Relaxed structures from a DFT study of these cases:
- an O vacancy with added F near the interface of amorphous Al2O3 on amorphous In3GaZn2O8
- an O vacancy near the interface of amorphous Al2O3 on amorphous In3GaZn2O8

They can include metastable forms and reference structures, such as a clean host or a free molecule. Learned potentials proposed many of the starting structures, and made any amorphous part.

A periodic cell (Al52FGa10In30O158Zn20, charge -1), relaxed in r2SCAN:
271
Lattice="11 0 0 0 11 0 0 0 26.1985" pbc="T T T"
O 7.535 9.425 0.249
O 0.393 10.133 0.204
In 8.311 3.517 0.287
In 2.539 3.739 0.581
O 5.58 7.106 0.606
Zn 6.891 0.174 0.838
Zn 3.565 0.366 0.78
Ga 5.739 5.218 1.032
O 9.272 5.194 0.975
O 5.959 3.174 1.142
In 3.502 7.442 1.099
In 9.398 9.145 1.117
O 1.352 7.772 1.186
O 3.855 5.199 1.404
In 0.125 6.062 1.44
Zn 0.033 2.497 1.576
O 9.167 2.283 1.702
O 3.287 9.693 1.732
O 3.295 2.061 1.915
Zn 1.349 9.745 1.961
O 1.048 4.01 2.276
O 9.427 7.507 2.434
O 5.835 0.103 2.47
O 0.852 0.846 2.541
O 8.838 10.563 2.568
O 6.537 5.608 2.747
Zn 8.464 5.721 2.666
In 5.331 2.129 2.796
O 3.955 7.265 3.162
Zn 4.105 5.174 3.397
Ga 10.33 0.148 3.477
Ga 2.328 1.577 3.462
Zn 8.845 2.762 3.517
O 0.571 6.541 3.629
O 0.229 9.483 3.625
In 4.294 9.48 3.563
O 7.154 1.978 3.947
O 9.434 4.531 4.009
Ga 10.178 7.749 4.137
O 4.702 3.529 4.211
O 6.158 8.921 4.208
In 7.262 10.707 4.17
O 3.516 0.384 4.274
In 0.641 4.451 4.315
Zn 2.326 7.138 4.286
O 10.023 1.531 4.598
In 6.411 6.88 4.557
O 2.656 5.303 4.82
O 1.764 2.598 4.888
O 8.53 7.145 5.04
O 2.951 8.733 5.214
Zn 1.181 9.51 5.359
In 6.307 2.883 5.637
O 8.827 10.173 5.592
O 6.841 5 5.684
O 10.844 8.125 5.904
Zn 4.282 0.514 6.045
O 6.314 0.496 5.979
In 8.951 5.015 6.059
In 3.147 3.909 6.191
O 0.104 4.862 6.304
O 5.155 6.943 6.269
In 9.167 1.059 6.471
Zn 1.187 1.599 6.518
O 4.505 2.385 6.617
O 8.134 2.961 6.744
In 8.867 8.422 6.866
O 1.202 10.667 6.856
Zn 0.384 6.586 7.065
In 3.889 8.273 7.126
Zn 5.861 5.497 7.323
O 10.627 1.972 7.526
O 4.282 10.317 7.611
O 2.119 2.86 7.725
O 9.367 6.441 7.66
O 1.788 7.77 7.865
O 7.153 8.747 8.011
In 6.417 10.767 7.995
O 4.174 4.731 8.08
Ga 0.938 9.481 8.209
O 8.351 0.552 8.365
In 3.984 2.558 8.707
In 7.78 2.779 8.848
O 10.18 9.17 8.787
O 5.941 1.726 8.898
O 6.837 4.826 8.908
In 0.386 3.038 9.095
O 4.356 8.056 9.248
Zn 8.641 5.609 9.258
O 9.452 3.859 9.685
Zn 2.301 7.502 9.812
O 1.798 9.665 9.842
In 3.936 10.125 9.88
O 3.232 1.091 10
In 6.563 8.196 9.955
In 9.279 0.071 10.144
In 4.843 5.19 10.062
O 6.061 10.244 10.184
Ga 10.177 8.065 10.345
O 10.841 1.368 10.385
O 1.855 3.75 10.374
O 8.519 7.222 10.398
O 0.546 6.908 10.61
Zn 1.473 0.443 10.677
O 4.633 3.239 10.721
O 7.96 1.66 10.849
Zn 5.961 1.599 10.903
O 3.217 6.301 11.056
O 6.027 6.496 11.142
O 9.889 9.54 11.51
Ga 2.995 2.75 11.569
In 9.253 2.929 11.83
In 1.441 5.309 11.847
O 3.726 9.537 12.004
Zn 7.905 6.385 12.125
O 2.078 1.302 12.328
In 4.492 7.474 12.297
O 10.88 3.96 12.402
O 7.952 4.514 12.502
O 6.257 8.567 12.638
O 5.309 1.216 12.666
Zn 5.526 10.337 12.808
O 2.882 4.065 12.86
O 9.987 1.371 13.292
Ga 9.927 9 13.3
O 8.716 7.6 13.441
Ga 0.807 1.443 13.612
In 2.448 9.467 13.645
O 0.612 8.38 13.747
O 0.889 5.667 13.996
O 3.408 7.549 13.999
O 5.676 3.935 14.092
Al 10.933 4.226 14.129
Ga 5.868 2.096 14.158
Al 7.529 4.247 14.205
Zn 3.833 4.458 14.392
O 7.676 2.437 14.451
In 7.131 8.44 14.573
O 6.38 10.407 14.649
O 1.294 10.95 14.57
O 0.841 2.867 14.773
O 9.41 9.925 14.841
O 9.381 4.535 14.881
Al 0.718 7.076 14.957
In 9.087 1.075 15.202
O 7.266 5.791 15.231
O 3.054 9.41 15.712
O 5.198 1.539 15.847
O 4.04 5.791 15.885
Al 8.941 5.894 15.947
O 10.164 7.214 15.865
Al 3.629 7.651 15.853
O 5.608 7.691 15.934
Al 6.113 0.044 16.244
O 3.02 3.521 16.238
O 1.914 6.903 16.206
Al 5.784 5.847 16.323
Al 9.744 8.931 16.317
Al 1.79 10.533 16.266
Al 1.113 2.685 16.539
O 8.054 8.483 16.642
O 10.231 2.14 16.74
Al 2.392 5.199 16.689
O 7.768 0.433 16.802
O 1.929 1.16 16.895
Al 4.533 2.846 16.906
O 5.779 4.13 16.945
O 0.27 9.698 16.946
O 0.725 4.375 17.055
O 5.481 9.851 17.38
O 8.718 5.051 17.471
Al 6.506 8.262 17.501
Al 9.426 3.45 17.6
O 3.848 7.788 17.851
O 6.553 6.391 17.978
O 7.782 2.835 18.101
O 2.578 10.28 18.208
Al 6.925 4.437 18.306
Al 7.823 1.139 18.42
O 4.205 1.97 18.402
O 2.566 5.334 18.448
Al 4.083 9.434 18.355
Al 2.513 1.147 18.703
Al 0.832 9.626 18.683
O 1.384 2.591 18.826
Al 1.093 4.411 19.01
Al 2.739 6.98 18.951
O 6.407 0.503 19.236
O 1.342 8.008 19.178
O 10.116 3.485 19.259
O 6.818 8.552 19.255
O 10.167 9.105 19.304
O 9.298 0.859 19.383
F 5.326 4.437 19.399
O 0.006 5.753 19.461
O 0.775 0.221 19.579
Al 10.859 1.861 19.574
Al 7.232 6.829 19.728
O 7.607 4.819 19.947
Al 10.681 7.452 19.933
Al 5.045 1.532 19.968
Al 9.422 5.082 20.056
O 8.944 6.882 20.084
O 4.507 9.36 20.152
Al 6.351 9.962 20.346
Al 9.466 10.342 20.299
O 3.337 0.886 20.403
O 3.454 6.798 20.547
O 1.812 4.335 20.876
O 5.981 6.456 20.943
O 5.956 2.732 20.999
Al 6.031 4.611 21.119
O 7.96 10.205 21.117
O 0.412 1.914 21.309
Al 4.83 7.768 21.308
Al 0.936 0.202 21.477
O 5.514 0.313 21.461
Al 3.775 10.476 21.516
Al 2.956 5.487 21.601
O 0.179 7.421 21.645
O 2.056 9.839 21.572
O 9.789 4.694 21.765
O 10.401 10.409 21.773
O 6.155 8.799 21.993
Al 1.391 3.11 22.072
O 4.346 4.535 22.162
Al 6.449 1.633 22.297
Al 1.718 8.155 22.407
Al 0.188 5.759 22.571
O 3.634 8.308 22.591
O 8.146 2.11 22.712
Al 7.573 9.496 22.681
O 7.114 4.736 22.769
O 1.965 6.324 22.796
Al 8.674 3.864 22.876
O 2.778 2.378 22.955
O 0.733 4.074 23.328
O 3.924 10.883 23.364
O 0.981 0.418 23.48
Al 4.149 3.374 23.48
O 9.01 8.855 23.494
Al 10.48 9.989 23.469
O 5.568 2.314 23.705
O 7.03 10.972 23.657
Al 2.618 0.883 23.905
O 0.763 8.796 23.887
O 10.21 5.971 24.033
O 5.008 6.402 24.068
Al 6.548 5.685 24.165
Al 4.122 7.854 24.208
Al 8.355 1.205 24.255
Al 5.362 10.735 24.387
O 9.274 3.544 24.537
Al 9.31 7.364 24.486
O 9.793 0.27 24.608
O 7.584 7.035 24.799
O 5.371 9.031 24.827
Al 10.961 4.154 24.893
O 3.999 3.381 25.266
Al 0.476 0.723 25.375
O 2.813 8.034 25.361
O 6.569 4.554 25.547
O 2.304 0.801 25.596
Al 5.666 2.564 25.596
O 7.439 1.739 25.668
Al 1.02 8.445 25.656
O 0.336 2.475 25.812
Al 6.556 8.13 25.797
O 5.166 0.719 25.859
O 10.245 7.858 25.887
O 1.058 5.045 25.99

A periodic cell (Al52FGa10In30O158Zn20, charge -1), relaxed in r2SCAN:
271
Lattice="11 0 0 0 11 0 0 0 26.1985" pbc="T T T"
O 0.351 10.081 0.226
O 7.54 9.468 0.255
In 8.31 3.52 0.351
In 2.614 3.734 0.613
Zn 3.615 0.33 0.736
O 5.577 7.173 0.655
Zn 6.897 0.216 0.803
Ga 5.769 5.269 1.039
O 5.993 3.19 1.12
O 9.254 5.181 1.084
In 3.488 7.449 1.095
In 9.393 9.117 1.099
O 1.329 7.733 1.171
O 3.888 5.212 1.405
In 0.118 6.023 1.431
Zn 0.08 2.443 1.607
O 9.215 2.251 1.71
O 3.289 9.679 1.73
O 3.315 2.028 1.894
Zn 1.355 9.721 1.96
O 1.081 3.983 2.276
O 5.846 0.105 2.44
O 9.439 7.515 2.441
O 0.882 0.809 2.56
O 8.863 10.53 2.59
In 5.364 2.131 2.763
O 6.527 5.621 2.777
Zn 8.465 5.737 2.75
O 3.94 7.263 3.164
Zn 4.148 5.181 3.411
Ga 10.35 0.115 3.494
Ga 2.362 1.557 3.463
Zn 8.884 2.732 3.524
O 0.577 6.516 3.632
O 0.261 9.457 3.64
In 4.293 9.462 3.564
O 7.178 1.967 3.938
O 9.451 4.499 4.046
Ga 10.202 7.746 4.135
O 4.722 3.507 4.186
O 6.157 8.925 4.224
In 7.275 10.701 4.154
O 3.533 0.362 4.284
In 0.659 4.436 4.317
Zn 2.325 7.121 4.293
O 10.053 1.502 4.616
In 6.421 6.888 4.587
O 2.68 5.287 4.823
O 1.783 2.582 4.886
O 8.546 7.125 5.034
O 2.955 8.717 5.226
Zn 1.195 9.503 5.378
In 6.313 2.88 5.619
O 8.831 10.16 5.599
O 6.852 4.995 5.699
O 10.854 8.109 5.912
Zn 4.303 0.517 6.046
O 6.334 0.498 5.981
In 8.969 4.984 6.082
In 3.132 3.902 6.216
O 0.135 4.848 6.316
O 5.156 6.93 6.283
In 9.163 1.044 6.479
Zn 1.174 1.595 6.512
O 4.515 2.392 6.618
O 8.126 2.949 6.756
In 8.882 8.405 6.86
O 1.182 10.663 6.871
Zn 0.398 6.573 7.071
In 3.89 8.267 7.129
Zn 5.857 5.476 7.331
O 10.616 1.998 7.512
O 4.29 10.313 7.613
O 2.121 2.83 7.741
O 9.372 6.419 7.671
O 1.791 7.764 7.874
O 7.16 8.732 7.986
In 6.427 10.758 7.995
O 4.166 4.723 8.094
Ga 0.931 9.471 8.22
O 8.355 0.548 8.385
In 3.991 2.547 8.712
O 10.175 9.15 8.796
O 5.939 1.708 8.921
In 7.771 2.766 8.86
O 6.824 4.825 8.933
In 0.373 3.013 9.112
O 4.368 8.04 9.243
Zn 8.643 5.588 9.27
O 9.434 3.836 9.709
Zn 2.292 7.501 9.818
O 1.811 9.651 9.844
In 6.562 8.166 9.915
In 3.952 10.116 9.878
O 3.247 1.082 10.018
In 4.832 5.198 10.074
In 9.254 0.06 10.177
O 6.077 10.209 10.177
Ga 10.161 8.047 10.348
O 10.841 1.329 10.381
O 1.836 3.736 10.385
O 8.506 7.196 10.417
O 0.536 6.901 10.614
Zn 1.482 0.426 10.677
O 4.628 3.242 10.729
Zn 5.946 1.62 10.935
O 7.941 1.651 10.88
O 3.21 6.307 11.057
O 6.018 6.513 11.17
O 9.848 9.512 11.523
Ga 2.988 2.739 11.572
In 1.429 5.304 11.845
In 9.213 2.922 11.882
O 3.715 9.537 12.004
Zn 7.874 6.375 12.155
O 2.064 1.296 12.327
In 4.484 7.485 12.308
O 10.832 3.994 12.404
O 7.91 4.508 12.568
O 5.277 1.236 12.699
O 6.216 8.61 12.714
O 2.891 4.078 12.84
Zn 5.488 10.366 12.851
O 9.967 1.385 13.332
Ga 9.893 8.97 13.31
O 8.668 7.575 13.492
Ga 0.789 1.427 13.611
In 2.423 9.454 13.627
O 0.592 8.369 13.716
O 0.888 5.661 14.003
O 3.361 7.511 13.987
Al 10.935 4.218 14.134
Ga 5.87 2.026 14.235
O 5.649 3.878 14.238
Al 7.497 4.205 14.264
Zn 3.812 4.455 14.383
O 7.677 2.409 14.467
In 7.123 8.555 14.602
O 1.286 10.934 14.562
O 0.911 2.883 14.723
O 6.383 10.528 14.722
O 9.374 9.911 14.84
Al 0.721 7.084 14.94
O 9.405 4.513 14.958
In 9.074 1.065 15.283
O 7.247 5.689 15.333
O 3.044 9.377 15.685
O 10.177 7.243 15.849
Al 3.618 7.629 15.835
O 4.015 5.765 15.893
Al 8.942 5.951 15.925
O 5.597 7.664 15.906
O 5.211 1.575 15.954
O 1.894 6.892 16.211
O 2.971 3.53 16.258
Al 9.742 8.946 16.33
Al 1.806 10.516 16.254
Al 6.157 0.101 16.381
Al 5.74 5.843 16.367
Al 1.178 2.653 16.491
O 8.052 8.458 16.631
O 10.355 2.1 16.67
Al 2.335 5.196 16.686
O 7.81 0.45 16.912
O 1.993 1.14 16.864
O 0.278 9.701 16.92
Al 4.493 2.88 16.954
O 0.622 4.333 17.038
O 5.695 4.185 17.217
O 5.455 9.796 17.336
Al 9.707 3.558 17.439
O 8.848 5.151 17.5
Al 6.495 8.26 17.474
O 7.986 2.894 17.872
O 6.586 6.408 17.95
O 3.844 7.742 17.857
Al 7.218 4.47 18.122
O 2.583 10.249 18.171
Al 4.075 9.401 18.334
O 4.102 2.062 18.437
O 2.527 5.3 18.441
Al 7.834 1.29 18.573
Al 2.478 1.124 18.694
Al 0.831 9.607 18.652
O 1.381 2.582 18.793
Al 2.704 6.954 18.945
O 6.257 0.543 19.053
Al 1.081 4.375 19.078
O 1.321 7.987 19.139
O 9.421 0.763 19.206
O 10.146 3.483 19.211
O 6.765 8.556 19.231
O 10.152 9.064 19.241
O 0.831 0.204 19.542
Al 10.856 1.836 19.52
O 10.998 5.738 19.463
Al 7.184 6.833 19.681
Al 4.963 1.591 19.941
O 7.448 4.797 19.876
Al 10.65 7.431 19.895
Al 9.386 5.035 20.005
O 8.896 6.826 20.045
O 4.484 9.392 20.141
Al 9.464 10.322 20.219
Al 6.322 10.042 20.256
O 3.297 0.894 20.395
F 7.735 1.907 20.513
O 3.393 6.798 20.555
O 5.615 3.005 20.906
O 1.824 4.329 20.897
O 5.889 6.462 20.867
O 7.945 10.174 21.009
O 0.418 1.909 21.258
Al 6.044 4.729 21.318
Al 4.774 7.814 21.292
Al 0.941 0.201 21.432
O 5.579 0.453 21.373
Al 3.774 10.527 21.474
O 0.147 7.458 21.597
O 2.063 9.838 21.557
O 9.794 4.64 21.68
Al 2.898 5.527 21.671
O 10.392 10.417 21.703
Al 6.631 1.885 21.991
O 6.101 8.838 21.977
Al 1.348 3.106 22.078
O 4.32 4.677 22.293
Al 1.676 8.169 22.393
Al 0.086 5.788 22.523
O 3.585 8.266 22.596
Al 7.553 9.53 22.605
O 7.145 4.868 22.814
O 1.846 6.332 22.823
O 8.171 2.319 22.887
O 2.749 2.395 22.966
Al 8.791 4.077 23.047
O 0.649 4.064 23.331
O 3.952 10.911 23.273
O 0.974 0.422 23.428
O 8.986 8.894 23.422
Al 10.45 10.007 23.404
Al 4.167 3.347 23.45
O 5.629 2.346 23.591
O 7.096 10.944 23.646
O 9.854 5.996 23.76
Al 2.618 0.854 23.861
O 0.726 8.816 23.869
Al 8.329 1.195 24.242
Al 6.533 5.774 24.233
O 4.999 6.484 24.159
Al 4.104 7.931 24.225
Al 5.407 10.819 24.288
Al 9.23 7.426 24.428
O 9.803 0.272 24.584
O 9.365 3.619 24.703
O 7.532 7.139 24.834
O 5.326 9.127 24.838
Al 0.095 3.896 24.971
O 4.027 3.354 25.243
Al 0.498 0.613 25.357
O 2.779 8.055 25.362
O 2.327 0.616 25.541
Al 5.704 2.579 25.541
O 6.598 4.612 25.568
Al 0.988 8.421 25.637
O 7.457 1.751 25.678
O 5.178 0.764 25.791
O 0.453 2.344 25.846
O 10.229 7.801 25.828
Al 6.503 8.219 25.813
O 1.065 4.971 25.983

A periodic cell (Al52FGa10In30O158Zn20, charge -1), relaxed in HSE06:
271
Lattice="11 0 0 0 11 0 0 0 26.1985" pbc="T T T"
O 7.527 9.416 0.249
O 0.398 10.124 0.197
In 8.318 3.519 0.28
In 2.573 3.746 0.597
O 5.568 7.123 0.592
Zn 6.877 0.16 0.827
Zn 3.567 0.363 0.773
Ga 5.75 5.242 1.027
O 9.289 5.177 0.989
O 5.973 3.179 1.129
In 3.501 7.451 1.089
In 9.375 9.12 1.118
O 1.348 7.744 1.16
O 3.873 5.203 1.403
In 0.136 6.037 1.425
Zn 0.046 2.479 1.564
O 9.175 2.297 1.694
O 3.284 9.689 1.738
O 3.304 2.054 1.92
Zn 1.344 9.734 1.949
O 1.062 3.996 2.274
O 9.442 7.497 2.426
O 5.842 0.116 2.471
O 0.858 0.84 2.553
O 8.849 10.535 2.575
O 6.541 5.642 2.742
Zn 8.476 5.71 2.674
In 5.359 2.132 2.774
O 3.938 7.267 3.142
Zn 4.115 5.159 3.398
Ga 10.337 0.129 3.475
Ga 2.341 1.563 3.467
Zn 8.859 2.731 3.52
O 0.577 6.519 3.612
O 0.241 9.471 3.624
In 4.275 9.462 3.568
O 7.157 1.965 3.953
O 9.44 4.509 4.014
Ga 10.194 7.736 4.12
O 4.729 3.506 4.186
O 6.143 8.926 4.196
In 7.257 10.703 4.175
O 3.497 0.35 4.289
In 0.648 4.442 4.304
Zn 2.333 7.106 4.28
O 10.019 1.495 4.607
In 6.429 6.893 4.562
O 2.672 5.272 4.827
O 1.768 2.589 4.888
O 8.534 7.145 5.019
O 2.943 8.706 5.216
Zn 1.184 9.499 5.371
In 6.306 2.887 5.62
O 8.806 10.178 5.608
O 6.852 4.997 5.677
O 10.834 8.115 5.887
Zn 4.308 0.514 6.041
O 6.329 0.499 5.99
In 8.956 4.995 6.046
In 3.119 3.89 6.215
O 0.105 4.87 6.275
O 5.165 6.944 6.256
In 9.155 1.057 6.481
Zn 1.167 1.596 6.524
O 4.511 2.396 6.612
O 8.111 2.951 6.748
In 8.872 8.41 6.838
O 1.169 10.66 6.866
Zn 0.368 6.586 7.058
In 3.889 8.262 7.109
Zn 5.853 5.48 7.308
O 10.601 2.034 7.491
O 9.347 6.421 7.638
O 4.31 10.291 7.593
O 2.121 2.835 7.747
O 1.781 7.766 7.854
O 7.165 8.744 7.965
In 6.433 10.762 7.995
O 4.167 4.715 8.075
Ga 0.932 9.473 8.218
O 8.357 0.557 8.389
In 3.994 2.532 8.702
In 7.773 2.779 8.846
O 10.181 9.149 8.785
O 5.949 1.718 8.922
O 6.821 4.82 8.907
In 0.365 3.01 9.108
Zn 8.631 5.597 9.249
O 4.36 8.031 9.206
O 9.435 3.841 9.697
Zn 2.262 7.51 9.807
O 1.821 9.641 9.834
In 6.544 8.149 9.862
In 3.958 10.089 9.861
O 3.275 1.043 9.965
In 4.802 5.203 10.044
In 9.27 0.094 10.176
O 6.071 10.176 10.161
O 10.885 1.307 10.325
Ga 10.14 8.073 10.346
O 1.798 3.785 10.379
O 8.492 7.215 10.389
O 0.508 6.923 10.627
Zn 1.533 0.44 10.67
O 4.582 3.257 10.71
Zn 5.944 1.63 10.918
O 7.966 1.68 10.869
O 3.189 6.318 11.043
O 5.984 6.518 11.105
O 9.849 9.541 11.516
Ga 2.948 2.835 11.576
In 9.201 2.974 11.87
In 1.392 5.344 11.851
O 3.713 9.533 12.012
Zn 7.85 6.437 12.14
O 2.076 1.368 12.307
In 4.462 7.474 12.289
O 10.856 3.961 12.414
O 7.926 4.557 12.533
O 5.356 1.198 12.679
O 6.209 8.518 12.72
Zn 5.524 10.313 12.827
O 2.867 4.145 12.859
O 9.997 1.398 13.306
Ga 9.911 9.012 13.314
O 8.691 7.633 13.463
Ga 0.819 1.463 13.61
In 2.448 9.443 13.663
O 0.599 8.399 13.768
O 0.836 5.694 13.978
O 3.403 7.541 14.006
O 5.67 3.916 14.115
Al 10.92 4.233 14.138
Ga 5.884 2.081 14.176
Al 7.513 4.257 14.23
O 7.687 2.445 14.446
Zn 3.832 4.451 14.409
In 7.112 8.446 14.608
O 1.341 10.971 14.554
O 6.389 10.416 14.672
O 0.852 2.886 14.776
O 9.374 4.537 14.901
O 9.427 9.954 14.853
Al 0.703 7.084 14.965
In 9.092 1.094 15.209
O 7.26 5.789 15.258
O 3.044 9.399 15.721
O 5.213 1.542 15.864
O 4.042 5.793 15.907
O 10.153 7.224 15.876
Al 3.62 7.641 15.862
Al 8.937 5.898 15.961
O 5.606 7.688 15.96
O 3.032 3.525 16.244
O 1.907 6.885 16.2
Al 6.127 0.048 16.265
Al 9.742 8.944 16.317
Al 1.793 10.539 16.263
Al 5.782 5.851 16.351
Al 1.112 2.689 16.544
O 8.051 8.502 16.647
O 10.234 2.154 16.735
Al 2.397 5.196 16.706
O 7.778 0.454 16.809
O 1.925 1.165 16.898
Al 4.543 2.85 16.918
O 0.274 9.705 16.943
O 5.786 4.134 16.967
O 0.733 4.372 17.066
O 5.485 9.853 17.39
O 8.73 5.059 17.486
Al 6.508 8.264 17.514
Al 9.444 3.462 17.609
O 3.837 7.79 17.857
O 6.565 6.394 17.991
O 7.802 2.849 18.111
O 2.58 10.289 18.206
Al 6.941 4.446 18.317
Al 7.833 1.155 18.427
O 4.207 1.973 18.408
Al 4.08 9.435 18.353
O 2.562 5.339 18.46
Al 2.518 1.15 18.705
Al 0.835 9.63 18.679
O 1.391 2.591 18.831
Al 1.092 4.41 19.019
Al 2.735 6.984 18.961
O 6.415 0.516 19.234
O 1.342 8.014 19.178
O 10.136 3.492 19.264
O 6.815 8.549 19.262
O 10.173 9.109 19.3
O 9.311 0.869 19.38
F 5.341 4.445 19.413
O 0.011 5.759 19.465
O 0.778 0.22 19.581
Al 10.871 1.863 19.579
Al 7.237 6.831 19.739
Al 10.687 7.457 19.934
Al 5.049 1.534 19.972
O 7.615 4.829 19.959
Al 9.429 5.092 20.059
O 8.951 6.887 20.081
O 4.508 9.367 20.148
Al 6.353 9.969 20.341
Al 9.477 10.35 20.292
O 3.344 0.887 20.401
O 3.458 6.802 20.552
O 1.82 4.339 20.88
O 5.952 2.739 21.006
O 5.988 6.462 20.954
Al 6.035 4.617 21.13
O 7.967 10.212 21.101
O 0.428 1.913 21.309
Al 4.835 7.777 21.305
Al 0.942 0.2 21.476
O 5.521 0.322 21.454
Al 3.779 10.48 21.508
Al 2.959 5.493 21.608
O 0.189 7.424 21.641
O 2.063 9.842 21.574
O 9.793 4.697 21.763
O 10.405 10.413 21.767
O 6.157 8.817 21.981
Al 1.397 3.115 22.07
O 4.347 4.542 22.177
Al 6.456 1.64 22.298
Al 1.72 8.156 22.404
Al 0.186 5.765 22.577
O 3.635 8.31 22.586
O 8.148 2.13 22.711
Al 7.575 9.514 22.666
O 7.119 4.745 22.78
O 1.963 6.327 22.797
Al 8.682 3.883 22.884
O 2.778 2.386 22.963
O 0.731 4.075 23.324
O 3.93 10.894 23.349
O 0.987 0.415 23.473
Al 4.154 3.372 23.484
O 9.004 8.865 23.477
Al 10.476 9.985 23.458
O 7.036 10.99 23.64
O 5.569 2.309 23.706
Al 2.62 0.882 23.895
O 0.759 8.796 23.88
O 10.19 5.985 24.014
O 5.018 6.426 24.072
Al 8.367 1.223 24.247
Al 6.55 5.699 24.168
Al 4.123 7.871 24.205
Al 5.369 10.755 24.366
O 9.285 3.535 24.539
Al 9.306 7.377 24.471
O 9.796 0.27 24.591
O 7.583 7.052 24.789
O 5.372 9.053 24.811
Al 10.986 4.086 24.898
O 4.011 3.378 25.269
Al 0.484 0.697 25.358
O 2.815 8.046 25.358
O 2.31 0.783 25.582
Al 5.674 2.56 25.595
O 6.586 4.583 25.559
Al 1.012 8.447 25.647
O 7.444 1.748 25.657
O 0.332 2.437 25.799
Al 6.545 8.137 25.777
O 5.174 0.719 25.851
O 10.233 7.876 25.873
O 1.064 4.994 25.992
